Relaxed structures from a DFT study of the midpoint of the slip by 1/6[11-2] on (111) in a random fcc Au0.5Pd0.5 alloy

They can include metastable forms and reference structures, such as a clean host or a free molecule. Learned potentials proposed many of the starting structures, and made any amorphous part.

The alloy (36 Au and 36 Pd atoms), relaxed in r2SCAN with the slip held at 50% of its length:
72
Lattice="8.5198 -4.9189 0 0 9.8378 0 -0.71 0.4099 13.9983" pbc="T T T"
Au 6.354 -3.637 1.279
Pd 2.167 -1.228 1.29
Pd 4.921 -1.235 1.312
Pd 7.799 -1.232 1.273
Au 0.735 1.223 1.32
Pd 3.564 1.208 1.327
Au 6.349 1.224 1.317
Au 2.182 3.661 1.306
Pd 4.987 3.697 1.308
Au 7.832 3.712 1.282
Au 0.745 6.143 1.28
Pd 3.564 6.157 1.309
Pd 4.974 -2.86 3.648
Pd 7.818 -2.88 3.627
Au 6.364 -0.466 3.604
Pd 0.723 -0.401 3.614
Pd 3.546 -0.409 3.598
Pd 2.15 2.026 3.629
Pd 4.938 2.045 3.631
Au 7.793 2.062 3.64
Au 0.716 4.475 3.62
Au 6.393 4.55 3.637
Au 2.181 7.004 3.626
Au 3.575 4.5 3.654
Pd 7.801 -4.501 5.929
Pd 6.383 -2.072 5.937
Au 2.133 0.395 5.906
Au 4.951 0.376 5.923
Au 0.715 2.861 5.946
Pd 3.535 2.884 5.949
Au 7.809 0.38 5.976
Au 6.326 2.904 5.965
Pd 2.158 5.331 5.957
Pd 4.945 5.354 5.956
Au 0.739 7.795 5.954
Pd 3.576 7.769 5.961
Au 6.355 -3.666 8.224
Pd 3.55 6.149 8.249
Pd 2.157 -1.233 8.268
Pd 4.969 -1.24 8.253
Pd 7.801 -1.237 8.285
Au 0.696 1.247 8.266
Au 6.375 1.21 8.324
Au 3.553 1.256 8.256
Pd 2.142 3.711 8.256
Pd 4.93 3.713 8.27
Au 7.805 3.689 8.273
Au 0.744 6.116 8.283
Au 4.966 -2.862 10.599
Pd 7.787 -2.858 10.574
Au 0.704 -0.403 10.63
Au 3.567 -0.401 10.59
Pd 6.405 -0.424 10.575
Pd 7.814 2.042 10.59
Au 2.132 2.089 10.586
Pd 4.974 2.056 10.59
Pd 0.696 4.496 10.558
Pd 3.541 4.511 10.558
Au 6.354 4.51 10.588
Au 2.122 6.958 10.592
Pd 7.808 -4.498 12.903
Pd 6.377 -2.066 12.889
Au 4.967 0.36 12.921
Au 7.814 0.4 12.862
Au 0.672 2.844 12.886
Au 3.561 2.87 12.93
Au 6.407 2.884 12.889
Au 2.165 5.348 12.904
Pd 4.97 5.343 12.918
Pd 0.723 7.814 12.93
Pd 3.543 7.789 12.944
Pd 2.125 0.4 12.956

The alloy (36 Au and 36 Pd atoms), relaxed in r2SCAN with the slip held at 50% of its length:
72
Lattice="8.5198 -4.9189 0 0 9.8378 0 0 -0.8198 13.9964" pbc="T T T"
Au 7.075 -4.068 1.222
Pd 5.656 -1.655 1.209
Pd 2.874 -1.642 1.22
Pd 8.513 -1.643 1.199
Au 1.448 0.803 1.248
Pd 4.26 0.788 1.245
Au 7.056 0.8 1.235
Au 2.876 3.273 1.222
Pd 5.687 3.295 1.225
Au 1.448 5.762 1.205
Pd 4.284 5.76 1.216
Au 0.022 8.218 1.215
Au 7.07 -1.682 3.569
Pd 4.255 -1.636 3.564
Pd 0.001 0.813 3.622
Pd 2.861 0.795 3.61
Pd 5.657 0.81 3.615
Au 8.507 0.823 3.613
Au 1.429 3.244 3.604
Au 4.285 3.252 3.641
Au 7.105 3.323 3.625
Pd 5.678 5.746 3.625
Au 2.889 5.774 3.617
Pd 1.432 8.221 3.59
Pd 7.089 -3.301 5.926
Au 5.661 -0.852 5.907
Au 2.844 -0.834 5.891
Au 1.424 1.633 5.942
Pd 4.244 1.652 5.945
Pd 2.869 4.1 5.949
Pd 5.656 4.123 5.944
Pd 8.513 4.107 5.922
Pd 4.287 6.541 5.945
Au 1.446 6.566 5.939
Au 8.517 -0.851 5.962
Au 7.039 1.673 5.955
Pd 5.678 -2.469 8.239
Au 4.264 0.027 8.245
Pd 2.851 2.481 8.25
Pd 4.261 4.92 8.234
Au 7.065 4.943 8.214
Pd 8.509 -2.467 8.276
Au 1.406 0.018 8.258
Au 7.087 -0.022 8.314
Pd 5.641 2.483 8.259
Au 8.515 2.458 8.262
Au 1.453 4.885 8.269
Pd 2.866 7.376 8.251
Pd 4.256 3.283 10.544
Pd 8.494 -4.086 10.571
Pd 7.114 -1.656 10.571
Au 4.276 -1.633 10.572
Pd 5.689 0.826 10.578
Au 2.84 0.859 10.577
Pd 1.403 3.266 10.551
Au 7.066 3.28 10.579
Pd 0.004 5.73 10.583
Au 2.834 5.729 10.569
Au 5.678 5.748 10.588
Au 1.408 8.207 10.619
Pd 7.078 -3.291 12.888
Au 5.663 -0.862 12.898
Pd 2.836 -0.837 12.924
Au 1.378 1.61 12.876
Au 4.29 1.632 12.897
Au 7.123 1.664 12.883
Au 0.004 4.089 12.855
Au 2.878 4.111 12.866
Pd 5.682 4.117 12.902
Pd 8.506 4.116 12.895
Pd 1.442 6.579 12.898
Pd 4.252 6.556 12.917

The alloy (36 Au and 36 Pd atoms), relaxed in r2SCAN with the slip held at 50% of its length:
72
Lattice="8.5198 -4.9189 0 0 9.8378 0 0.71 0.4099 13.9967" pbc="T T T"
Pd 5.647 -1.66 1.197
Pd 8.501 -1.648 1.184
Au 1.444 0.816 1.225
Pd 4.266 0.799 1.229
Au 7.057 0.807 1.214
Au 2.879 3.263 1.211
Pd 5.694 3.287 1.21
Au 8.552 3.303 1.194
Au 1.448 5.749 1.181
Pd 4.281 5.747 1.202
Au 7.072 5.779 1.195
Pd 2.879 8.208 1.195
Pd 8.529 -3.293 3.539
Au 7.057 -0.876 3.508
Pd 4.27 -0.816 3.5
Pd 2.845 1.625 3.524
Pd 5.647 1.639 3.533
Au 8.506 1.648 3.544
Au 1.396 4.059 3.513
Au 7.112 4.132 3.545
Au 2.896 6.593 3.518
Pd 1.455 9.031 3.528
Au 4.287 4.098 3.553
Pd 5.688 6.564 3.556
Pd 4.982 -2.069 5.912
Pd 7.796 -2.072 5.904
Pd 0.688 0.416 5.876
Au 3.548 0.393 5.868
Au 6.372 0.376 5.903
Au 2.134 2.868 5.925
Pd 4.955 2.879 5.931
Au 7.762 2.9 5.949
Pd 3.593 5.337 5.93
Pd 6.362 5.347 5.922
Au 2.157 7.795 5.918
Au 0.723 5.305 5.953
Au 7.776 -3.666 8.197
Pd 3.575 -1.232 8.242
Pd 6.385 -1.244 8.222
Au 2.113 1.246 8.239
Au 4.971 1.256 8.236
Pd 3.561 3.712 8.241
Pd 6.353 3.714 8.248
Pd 4.972 6.15 8.225
Au 7.797 1.208 8.306
Pd 0.699 3.681 8.265
Au 2.167 6.116 8.264
Au 0.709 8.61 8.251
Pd 2.114 4.496 10.541
Pd 4.966 4.513 10.534
Au 6.389 -2.861 10.575
Au 2.117 -0.4 10.609
Au 4.987 -0.404 10.559
Pd 7.823 -0.429 10.555
Pd 0.684 2.062 10.558
Au 3.548 2.089 10.565
Pd 6.399 2.056 10.567
Au 7.776 4.51 10.568
Pd 0.715 6.961 10.573
Au 3.545 6.96 10.562
Au 0.71 5.317 12.84
Pd 4.963 -2.053 12.91
Pd 7.787 -2.059 12.877
Pd 0.698 0.428 12.885
Pd 3.548 0.394 12.911
Au 6.372 0.366 12.884
Au 2.088 2.842 12.865
Au 5.001 2.862 12.885
Au 7.835 2.895 12.874
Au 3.588 5.339 12.856
Pd 6.39 5.347 12.893
Pd 2.153 7.808 12.89

The alloy (36 Au and 36 Pd atoms), relaxed in r2SCAN with the slip held at 50% of its length:
72
Lattice="8.5198 -4.9189 0 0 9.8378 0 -0.71 0.4099 13.9958" pbc="T T T"
Au 7.071 -4.058 1.181
Pd 5.647 -1.66 1.193
Pd 2.877 -1.631 1.184
Au 1.445 0.814 1.215
Pd 4.263 0.798 1.214
Au 7.059 0.806 1.202
Pd -0.013 3.274 1.176
Au 2.88 3.261 1.199
Pd 5.691 3.286 1.198
Au 1.45 5.75 1.17
Pd 4.279 5.75 1.192
Au 0.03 8.222 1.18
Pd 5.679 -3.267 3.533
Au 7.071 -0.872 3.49
Pd 1.437 -0.812 3.509
Pd 4.259 -0.817 3.481
Pd 0.006 1.626 3.512
Pd 2.861 1.612 3.511
Pd 5.649 1.631 3.505
Au 1.427 4.067 3.501
Au 4.282 4.092 3.536
Au 7.104 4.14 3.522
Au -0.015 6.569 3.524
Au 2.889 6.595 3.513
Pd 7.101 -2.48 5.821
Pd -0.004 0.002 5.825
Au 2.852 -0.021 5.81
Au 5.669 -0.027 5.829
Au 1.426 2.441 5.821
Pd 4.232 2.476 5.831
Au 7.023 2.496 5.841
Pd 5.651 4.947 5.836
Pd 4.289 -2.474 5.856
Au 0.01 4.883 5.871
Pd 2.86 4.927 5.859
Au 1.442 7.384 5.86
Au 6.351 -3.659 8.181
Pd 2.141 -1.223 8.239
Pd 4.963 -1.233 8.226
Au 3.558 1.249 8.216
Au 0.684 1.259 8.222
Pd 2.146 3.699 8.212
Pd 4.947 3.705 8.197
Au 7.809 3.69 8.225
Pd 3.558 6.141 8.201
Pd 7.792 -1.236 8.25
Au 6.382 1.21 8.276
Au 0.746 6.112 8.258
Pd 6.402 -0.422 10.547
Pd 0.696 4.492 10.529
Pd 3.551 4.508 10.508
Au 4.969 -2.863 10.569
Pd 7.781 -2.852 10.554
Au 0.692 -0.398 10.596
Au 3.564 -0.402 10.556
Pd 7.815 2.043 10.561
Au 2.128 2.089 10.552
Pd 4.981 2.055 10.552
Au 6.354 4.507 10.552
Au 2.129 6.96 10.551
Au 7.813 0.398 12.828
Au 2.171 5.337 12.839
Pd 7.795 -4.49 12.871
Pd 6.366 -2.057 12.87
Pd 2.126 0.394 12.898
Au 4.953 0.367 12.876
Au 0.669 2.842 12.856
Au 3.581 2.863 12.868
Au 6.414 2.894 12.861
Pd 4.97 5.345 12.882
Pd 0.733 7.808 12.877
Pd 3.542 7.785 12.901

The alloy (36 Au and 36 Pd atoms), relaxed in r2SCAN with the slip held at 50% of its length:
72
Lattice="8.5198 -4.9189 0 0 9.8378 0 0 -0.8198 13.9968" pbc="T T T"
Au 7.073 -4.056 1.164
Pd 5.648 -1.661 1.178
Pd 2.878 -1.634 1.173
Pd 8.506 -1.644 1.16
Au 1.446 0.817 1.202
Pd 4.263 0.795 1.205
Au 7.057 0.804 1.189
Au 2.878 3.262 1.192
Pd 5.692 3.287 1.19
Au 1.447 5.749 1.159
Pd 4.28 5.749 1.18
Au 0.03 8.223 1.169
Pd 5.681 -3.27 3.515
Au 7.069 -0.874 3.476
Pd 1.435 -0.808 3.492
Pd 4.258 -0.82 3.467
Pd 0.009 1.63 3.504
Pd 2.862 1.617 3.504
Pd 5.649 1.633 3.497
Au 8.501 1.651 3.51
Au 1.426 4.067 3.493
Au 4.286 4.09 3.527
Au 7.104 4.141 3.512
Au 2.89 6.591 3.499
Pd 8.513 -4.909 5.806
Pd 4.285 -2.479 5.828
Pd 7.09 -2.482 5.803
Au 2.846 -0.013 5.784
Au 5.658 -0.031 5.799
Au 8.516 -0.032 5.847
Au 1.426 2.453 5.819
Pd 4.247 2.473 5.822
Au 7.038 2.493 5.835
Pd 2.868 4.916 5.832
Pd 5.657 4.945 5.826
Au 1.447 7.385 5.825
Au 7.064 -4.065 8.108
Pd 5.671 -1.653 8.127
Pd 2.856 -1.646 8.142
Pd 2.857 3.289 8.149
Pd 5.653 3.31 8.141
Pd 4.258 5.746 8.119
Pd 8.507 -1.657 8.168
Au 1.411 0.846 8.151
Au 7.088 0.787 8.206
Au 4.27 0.853 8.156
Au 8.514 3.292 8.152
Au 1.448 5.693 8.156
Pd 8.488 -4.076 10.526
Au 4.273 -1.634 10.517
Pd 7.106 -1.63 10.5
Au 2.836 0.845 10.549
Pd 1.413 3.281 10.488
Pd 4.256 3.277 10.508
Au 7.067 3.27 10.545
Pd 0.012 5.733 10.545
Au 2.84 5.724 10.534
Au 5.68 5.739 10.546
Pd 5.685 0.809 10.561
Au 1.407 8.213 10.579
Pd 7.077 -3.282 12.847
Au 1.377 1.617 12.838
Au 0.001 4.087 12.808
Au 2.877 4.108 12.834
Au 5.661 -0.869 12.862
Pd 2.838 -0.839 12.889
Au 4.289 1.633 12.869
Au 7.125 1.664 12.858
Pd 5.68 4.116 12.871
Pd 8.508 4.119 12.862
Pd 1.445 6.578 12.87
Pd 4.253 6.554 12.889

The alloy (36 Au and 36 Pd atoms), relaxed in r2SCAN with the slip held at 50% of its length:
72
Lattice="8.5198 -4.9189 0 0 9.8378 0 0.71 0.4099 13.9969" pbc="T T T"
Pd 5.652 -1.655 1.164
Pd 8.506 -1.644 1.151
Au 1.446 0.816 1.194
Pd 4.262 0.797 1.182
Au 7.052 0.803 1.168
Au 2.884 3.26 1.178
Pd 5.691 3.285 1.176
Au 8.546 3.301 1.157
Au 1.448 5.747 1.151
Pd 4.283 5.75 1.182
Au 7.076 5.783 1.162
Pd 2.875 8.206 1.166
Pd 8.527 -3.289 3.495
Au 7.071 -0.874 3.463
Pd 4.258 -0.818 3.452
Pd 2.862 1.617 3.491
Pd 5.649 1.631 3.48
Au 8.5 1.649 3.498
Au 1.428 4.066 3.481
Au 4.287 4.089 3.517
Au 7.103 4.139 3.502
Au 2.891 6.594 3.491
Pd 5.682 6.571 3.51
Pd 1.432 9.028 3.481
Pd 7.092 -2.483 5.8
Au 2.843 -0.016 5.768
Au 5.66 -0.034 5.784
Au 8.519 -0.033 5.833
Au 1.425 2.451 5.809
Pd 4.245 2.472 5.81
Au 7.035 2.493 5.82
Pd 2.869 4.921 5.816
Pd 5.657 4.948 5.819
Pd 8.51 4.928 5.795
Au 1.448 7.385 5.815
Pd 4.287 7.362 5.825
Pd 8.508 -1.651 8.146
Pd 5.679 -1.649 8.121
Au 1.404 0.84 8.134
Au 4.26 0.842 8.12
Pd 2.851 3.298 8.115
Pd 5.642 3.304 8.12
Au 8.515 3.28 8.131
Au 1.454 5.702 8.136
Pd 4.265 5.743 8.109
Au 7.068 5.766 8.097
Pd 2.869 8.197 8.131
Au 7.083 0.798 8.175
Pd 7.133 -0.829 10.447
Pd 8.501 1.631 10.444
Pd 5.679 1.651 10.442
Pd 1.39 4.076 10.42
Pd 4.24 4.102 10.406
Au 2.818 6.542 10.443
Pd 8.509 -3.269 10.478
Au 4.3 -0.81 10.484
Au 2.848 1.676 10.463
Au 7.056 4.098 10.455
Au 5.688 6.577 10.484
Au 1.42 9.026 10.496
Pd 7.772 -2.065 12.822
Pd 0.705 0.43 12.846
Au 6.35 0.363 12.812
Au 2.084 2.857 12.831
Au 4.984 2.858 12.824
Au 7.839 2.894 12.833
Au 0.704 5.313 12.797
Au 3.612 5.348 12.824
Pd 4.97 -2.052 12.89
Pd 3.533 0.394 12.866
Pd 6.415 5.343 12.87
Pd 2.167 7.802 12.856

The alloy (36 Au and 36 Pd atoms), relaxed in r2SCAN with the slip held at 50% of its length:
72
Lattice="8.5197 -4.9189 0 0 9.8377 0 -0.71 0.4099 13.9963" pbc="T T T"
Au 6.433 -3.643 1.285
Pd 4.978 -1.225 1.291
Pd 7.817 -1.221 1.283
Pd 0.717 1.239 1.288
Au 3.548 1.225 1.306
Pd 6.4 1.216 1.295
Au 2.077 3.689 1.329
Au 4.973 3.683 1.317
Au 7.85 3.681 1.283
Pd 0.704 6.139 1.311
Au 3.519 6.19 1.32
Pd 2.129 8.605 1.311
Pd 7.841 -2.853 3.63
Au 0.707 -0.373 3.615
Au 3.541 -0.405 3.609
Au 6.433 -0.434 3.595
Pd 4.972 2.049 3.622
Au 7.81 2.011 3.627
Pd 2.121 2.074 3.623
Pd 0.726 4.496 3.64
Pd 3.528 4.518 3.634
Pd 2.106 6.956 3.636
Au 4.97 6.966 3.635
Au 6.384 4.508 3.671
Pd 6.401 -2.074 5.94
Au 5.019 0.408 5.93
Pd 7.833 0.385 5.937
Pd 0.688 2.875 5.911
Au 3.557 2.887 5.902
Pd 2.11 5.32 5.915
Pd 7.792 -4.478 5.973
Au 2.084 0.448 5.965
Pd 6.402 2.877 5.962
Au 4.97 5.324 5.997
Au 0.671 7.796 5.96
Au 3.519 7.77 5.97
Au 7.793 -1.269 8.228
Au 2.128 3.69 8.222
Au 4.956 -1.273 8.303
Pd 2.109 -1.208 8.283
Pd 0.674 1.213 8.265
Au 3.536 1.216 8.28
Au 6.425 1.258 8.263
Pd 4.994 3.69 8.265
Pd 7.806 3.726 8.278
Pd 3.554 6.143 8.27
Pd 6.382 6.117 8.277
Au 0.728 6.177 8.253
Pd 4.984 -2.86 10.591
Au 7.769 -2.901 10.601
Pd 3.55 -0.42 10.598
Pd 6.385 -0.415 10.591
Au 2.099 2.03 10.604
Au 4.995 2.039 10.587
Pd 7.822 2.068 10.58
Au 0.662 4.523 10.614
Au 3.585 4.516 10.556
Pd 6.416 4.502 10.554
Au 2.16 7.015 10.574
Pd 0.694 9.421 10.565
Pd 7.817 -4.496 12.904
Pd 3.571 -2.057 12.91
Pd 6.415 -2.034 12.903
Au 2.116 0.398 12.914
Au 4.99 0.365 12.923
Pd 7.794 0.41 12.931
Pd 0.678 2.867 12.929
Pd 3.557 2.856 12.91
Au 6.403 2.864 12.897
Au 2.125 5.308 12.923
Au 5.004 5.352 12.875
Au 0.707 7.785 12.919

The alloy (36 Au and 36 Pd atoms), relaxed in r2SCAN with the slip held at 50% of its length:
72
Lattice="8.5197 -4.9189 0 0 9.8377 0 0 -0.8198 13.9957" pbc="T T T"
Au 7.148 -4.036 1.212
Pd 2.839 -1.636 1.192
Pd 5.695 -1.638 1.194
Pd 1.417 0.828 1.241
Pd 7.119 0.795 1.225
Pd 0.019 3.31 1.202
Au 5.671 3.256 1.239
Pd 1.405 5.741 1.221
Au 4.235 5.782 1.23
Au 0.015 8.213 1.206
Au 4.261 0.782 1.258
Au 2.803 3.262 1.261
Au 7.132 -1.657 3.577
Au 4.253 -1.604 3.559
Pd 0.021 0.829 3.633
Pd 5.688 0.832 3.605
Pd 2.824 0.86 3.602
Pd 1.424 3.257 3.629
Pd 4.242 3.289 3.622
Au 0.006 5.694 3.602
Pd 2.82 5.719 3.61
Au 5.682 5.728 3.622
Au 1.425 8.227 3.592
Au 7.101 3.257 3.654
Pd 7.11 -3.3 5.935
Au 2.794 -0.782 5.945
Au 5.725 -0.822 5.915
Pd 1.397 1.644 5.905
Au 4.265 1.656 5.893
Pd 0.022 4.075 5.932
Pd 2.821 4.094 5.904
Au 4.231 6.546 5.949
Au 1.382 6.564 5.946
Pd 7.113 1.642 5.957
Au 5.684 4.094 5.986
Pd 8.503 4.125 5.965
Au 8.502 -2.499 8.221
Au 2.838 2.462 8.212
Au 1.437 4.947 8.243
Au 5.666 -2.502 8.291
Pd 1.384 -0.016 8.252
Au 4.244 -0.013 8.266
Au 7.132 0.027 8.255
Pd 5.703 2.461 8.255
Pd 8.517 2.495 8.268
Pd 4.265 4.914 8.254
Pd 7.094 4.886 8.268
Pd 2.821 7.399 8.265
Pd 7.125 3.271 10.546
Pd 1.407 8.192 10.547
Au 8.481 -4.13 10.589
Pd 4.258 -1.647 10.585
Pd 7.093 -1.644 10.585
Au 2.808 0.802 10.594
Au 5.699 0.812 10.577
Au 1.373 3.291 10.604
Au 4.295 3.287 10.55
Pd 5.697 5.745 10.577
Pd 0.009 5.755 10.569
Au 2.876 5.783 10.556
Pd 7.121 -3.263 12.887
Au 5.698 -0.857 12.898
Au 2.819 -0.821 12.898
Pd 8.51 -0.829 12.911
Pd 1.388 1.63 12.922
Pd 4.252 1.63 12.905
Au 7.113 1.631 12.878
Au 2.828 4.074 12.91
Au 5.716 4.127 12.866
Au 1.433 6.549 12.876
Pd 4.287 6.559 12.881
Pd 0.011 9.026 12.875

The alloy (36 Au and 36 Pd atoms), relaxed in r2SCAN with the slip held at 50% of its length:
72
Lattice="8.5197 -4.9189 0 0 9.8377 0 0.71 0.4099 13.9971" pbc="T T T"
Au 7.152 -4.043 1.198
Pd 5.693 -1.642 1.184
Pd 8.529 -1.621 1.187
Pd 1.423 0.833 1.207
Au 4.26 0.804 1.209
Pd 7.117 0.807 1.193
Au 2.792 3.268 1.225
Au 5.672 3.274 1.214
Au 8.55 3.279 1.194
Pd 1.405 5.728 1.222
Au 4.231 5.78 1.215
Pd 2.841 8.193 1.195
Pd 8.562 -3.254 3.542
Au 4.256 -0.824 3.504
Au 7.139 -0.84 3.486
Pd 5.685 1.629 3.507
Au 8.531 1.62 3.546
Pd 2.844 1.664 3.532
Pd 1.43 4.092 3.543
Pd 4.217 4.093 3.517
Pd 2.816 6.549 3.53
Au 5.665 6.542 3.547
Au 1.426 9.061 3.531
Au 7.087 4.099 3.569
Pd 7.819 -2.065 5.907
Pd 0.692 0.438 5.936
Au 3.503 0.433 5.919
Au 6.437 0.409 5.894
Pd 2.105 2.867 5.875
Au 4.97 2.886 5.865
Pd 7.822 2.88 5.95
Pd 0.733 5.308 5.905
Pd 3.534 5.317 5.878
Au 2.08 7.784 5.927
Au 4.94 -2.059 5.959
Au 6.411 5.339 5.982
Pd 2.094 1.213 8.232
Au 7.843 1.255 8.247
Au 0.694 3.65 8.202
Au 3.549 3.69 8.193
Pd 6.41 3.691 8.247
Au 2.15 6.176 8.226
Pd 7.807 -3.72 8.263
Au 6.379 -1.271 8.287
Pd 3.527 -1.206 8.262
Au 4.954 1.216 8.251
Pd 4.975 6.143 8.252
Pd 0.704 8.644 8.26
Pd 2.114 -0.415 10.538
Au 5.004 4.516 10.54
Pd 7.836 4.502 10.538
Au 3.584 7.013 10.548
Pd 6.406 -2.86 10.573
Pd 4.969 -0.417 10.576
Pd 7.806 -0.416 10.576
Au 0.671 2.018 10.578
Au 3.517 2.031 10.576
Au 6.409 2.041 10.566
Au 2.084 4.521 10.585
Pd 0.722 6.984 10.559
Pd 4.993 -2.047 12.881
Pd 7.831 -2.034 12.882
Pd 0.721 0.416 12.871
Au 3.529 0.404 12.885
Au 6.411 0.368 12.884
Pd 2.095 2.862 12.903
Pd 4.962 2.862 12.886
Au 7.824 2.862 12.865
Pd 0.704 5.317 12.901
Au 3.537 5.308 12.897
Au 6.425 5.359 12.857
Au 2.144 7.777 12.873

The alloy (36 Au and 36 Pd atoms), relaxed in r2SCAN with the slip held at 50% of its length:
72
Lattice="8.5197 -4.9189 0 0 9.8377 0 -0.71 0.4099 13.9988" pbc="T T T"
Au 7.154 -4.048 1.175
Pd 5.694 -1.642 1.171
Pd 1.423 0.836 1.188
Au 4.258 0.807 1.203
Pd 7.111 0.807 1.189
Pd 0.007 3.299 1.178
Au 2.795 3.272 1.219
Au 5.671 3.273 1.213
Pd 1.403 5.728 1.205
Au 4.233 5.777 1.204
Au 0.03 8.196 1.175
Pd 2.846 8.192 1.182
Au 5.685 -3.283 3.514
Au 1.421 -0.786 3.492
Au 4.253 -0.817 3.488
Au 7.139 -0.841 3.482
Pd 5.676 1.64 3.515
Pd 0.03 1.656 3.517
Pd 2.829 1.667 3.51
Pd 1.434 4.089 3.521
Pd 4.238 4.106 3.518
Au -0.004 6.522 3.515
Pd 2.822 6.546 3.502
Au 7.095 4.096 3.552
Pd 7.123 -2.495 5.833
Au 2.786 0.044 5.845
Au 5.73 -0.006 5.83
Pd 1.382 2.471 5.805
Au 4.243 2.483 5.811
Pd 0.028 4.893 5.83
Pd 2.824 4.925 5.798
Au 1.397 7.38 5.838
Pd -0.019 0.018 5.859
Pd 7.101 2.466 5.858
Au 5.68 4.912 5.89
Au 4.248 7.366 5.852
Au 7.802 -1.271 8.195
Pd 2.108 -1.214 8.234
Pd 0.691 1.21 8.196
Au 3.524 1.225 8.247
Au 6.411 1.251 8.245
Au 2.138 3.693 8.161
Pd 4.988 3.688 8.236
Pd 7.809 3.722 8.223
Pd 3.562 6.134 8.215
Pd 6.39 6.124 8.24
Au 0.71 6.179 8.219
Au 4.95 -1.263 8.28
Au 3.581 4.518 10.525
Pd 6.417 4.501 10.518
Au 2.169 7.013 10.532
Pd 0.697 9.421 10.519
Pd 4.987 -2.865 10.559
Au 7.774 -2.904 10.562
Pd 3.548 -0.417 10.568
Pd 6.384 -0.417 10.575
Au 2.093 2.035 10.571
Au 4.987 2.041 10.564
Pd 7.821 2.068 10.554
Au 0.664 4.523 10.58
Au 5.006 5.356 12.842
Pd 7.823 -4.504 12.851
Pd 3.575 -2.049 12.869
Pd 6.411 -2.035 12.869
Au 2.109 0.403 12.873
Au 4.988 0.369 12.881
Pd 7.801 0.4 12.894
Pd 0.675 2.864 12.895
Pd 3.541 2.864 12.881
Au 6.403 2.864 12.858
Au 2.118 5.308 12.887
Au 0.727 7.776 12.859

The alloy (36 Au and 36 Pd atoms), relaxed in r2SCAN with the slip held at 50% of its length:
72
Lattice="8.5197 -4.9189 0 0 9.8377 0 0 -0.8198 13.994" pbc="T T T"
Au 7.15 -4.046 1.167
Pd 2.846 -1.646 1.178
Pd 5.693 -1.64 1.165
Pd 1.421 0.835 1.182
Au 4.26 0.807 1.195
Pd 7.114 0.806 1.177
Pd 0.007 3.297 1.167
Au 2.795 3.27 1.207
Au 5.673 3.276 1.197
Pd 1.406 5.726 1.196
Au 4.233 5.778 1.191
Au 0.029 8.197 1.168
Au 5.68 -3.281 3.509
Au 1.421 -0.783 3.488
Au 4.251 -0.819 3.485
Au 7.14 -0.843 3.472
Pd 5.683 1.638 3.495
Pd 0.028 1.657 3.511
Pd 2.829 1.664 3.5
Pd 1.432 4.088 3.509
Pd 4.237 4.107 3.501
Au 7.095 4.099 3.54
Au 0.001 6.522 3.501
Pd 2.82 6.546 3.5
Pd 8.503 -4.891 5.847
Pd 7.112 -2.48 5.818
Au 2.794 0.031 5.844
Au 5.731 -0.006 5.807
Pd 1.396 2.467 5.784
Au 4.266 2.477 5.771
Pd 7.111 2.469 5.828
Pd 0.024 4.898 5.811
Pd 2.816 4.912 5.778
Au 1.386 7.386 5.833
Au 4.227 -2.48 5.853
Au 5.679 4.916 5.864
Au 8.498 -1.668 8.117
Pd 1.388 0.812 8.139
Au 4.251 0.806 8.15
Au 7.131 0.875 8.141
Au 2.828 3.281 8.091
Pd 5.699 3.287 8.137
Au 1.432 5.78 8.138
Pd 7.095 -4.134 8.152
Au 5.671 -1.713 8.192
Pd 2.832 -1.634 8.191
Pd 4.259 5.704 8.154
Pd 0 8.246 8.152
Au 8.481 -4.141 10.538
Pd 4.261 -1.636 10.549
Au 2.813 0.79 10.546
Au 5.702 0.804 10.543
Au 4.288 3.306 10.503
Pd 7.111 3.273 10.493
Pd 0.013 5.73 10.544
Au 2.868 5.801 10.524
Pd 5.693 5.778 10.509
Pd 1.397 8.192 10.51
Pd 7.106 -1.652 10.558
Au 1.386 3.272 10.554
Au 7.112 1.636 12.841
Au 5.714 4.134 12.816
Pd 0.01 9.022 12.843
Pd 7.121 -3.267 12.855
Au 5.702 -0.86 12.868
Au 2.819 -0.827 12.865
Pd 8.515 -0.834 12.881
Pd 1.387 1.628 12.88
Pd 4.251 1.635 12.865
Au 2.824 4.078 12.871
Au 1.434 6.548 12.852
Pd 4.288 6.561 12.855

The alloy (36 Au and 36 Pd atoms), relaxed in r2SCAN with the slip held at 50% of its length:
72
Lattice="8.5197 -4.9189 0 0 9.8377 0 0.71 0.4099 13.9964" pbc="T T T"
Pd 5.692 -1.643 1.144
Au 7.15 -4.048 1.153
Pd 8.525 -1.62 1.16
Pd 1.422 0.835 1.175
Au 4.262 0.808 1.187
Pd 7.111 0.81 1.168
Au 2.796 3.274 1.198
Au 5.675 3.275 1.185
Au 8.547 3.276 1.152
Pd 1.405 5.727 1.185
Au 4.233 5.779 1.176
Pd 2.846 8.188 1.167
Pd 8.55 -3.262 3.498
Au 4.252 -0.821 3.469
Au 7.138 -0.843 3.457
Pd 5.683 1.641 3.489
Au 8.52 1.604 3.491
Pd 2.832 1.665 3.488
Pd 1.433 4.088 3.503
Pd 4.238 4.108 3.491
Au 7.095 4.098 3.53
Pd 2.817 6.543 3.489
Au 5.68 6.555 3.492
Au 1.421 9.053 3.477
Pd 7.109 -2.483 5.801
Au 2.796 0.037 5.826
Au 5.728 -0.001 5.793
Pd 8.541 -0.024 5.798
Pd 1.398 2.465 5.772
Au 4.266 2.478 5.766
Pd 7.112 2.468 5.827
Pd 2.819 4.91 5.774
Pd 8.504 4.949 5.834
Au 1.382 7.385 5.822
Au 4.228 7.359 5.829
Au 5.68 4.913 5.855
Au 8.505 -1.677 8.089
Pd 1.388 0.806 8.125
Au 4.247 0.809 8.147
Au 7.134 0.849 8.129
Au 2.837 3.28 8.089
Pd 5.7 3.281 8.128
Pd 8.516 3.316 8.139
Pd 4.263 5.728 8.124
Pd 7.094 5.708 8.131
Au 1.436 5.761 8.115
Pd 2.819 8.22 8.142
Au 5.664 -1.682 8.16
Au 4.301 4.106 10.437
Pd 7.121 4.094 10.414
Au 2.872 6.598 10.426
Pd 5.688 6.568 10.441
Pd 1.403 9.007 10.427
Au 8.474 -3.309 10.462
Pd 4.26 -0.818 10.471
Pd 7.083 -0.832 10.455
Au 2.802 1.618 10.48
Au 5.717 1.643 10.467
Pd 8.541 1.651 10.453
Au 1.378 4.109 10.508
Pd 4.995 -2.05 12.819
Pd 7.839 -2.033 12.839
Pd 0.725 0.413 12.824
Au 6.416 0.373 12.847
Au 7.811 2.861 12.802
Au 3.532 5.306 12.846
Au 6.413 5.351 12.796
Au 2.145 7.782 12.83
Au 3.538 0.405 12.865
Pd 2.098 2.862 12.877
Pd 4.96 2.863 12.854
Pd 0.703 5.323 12.877
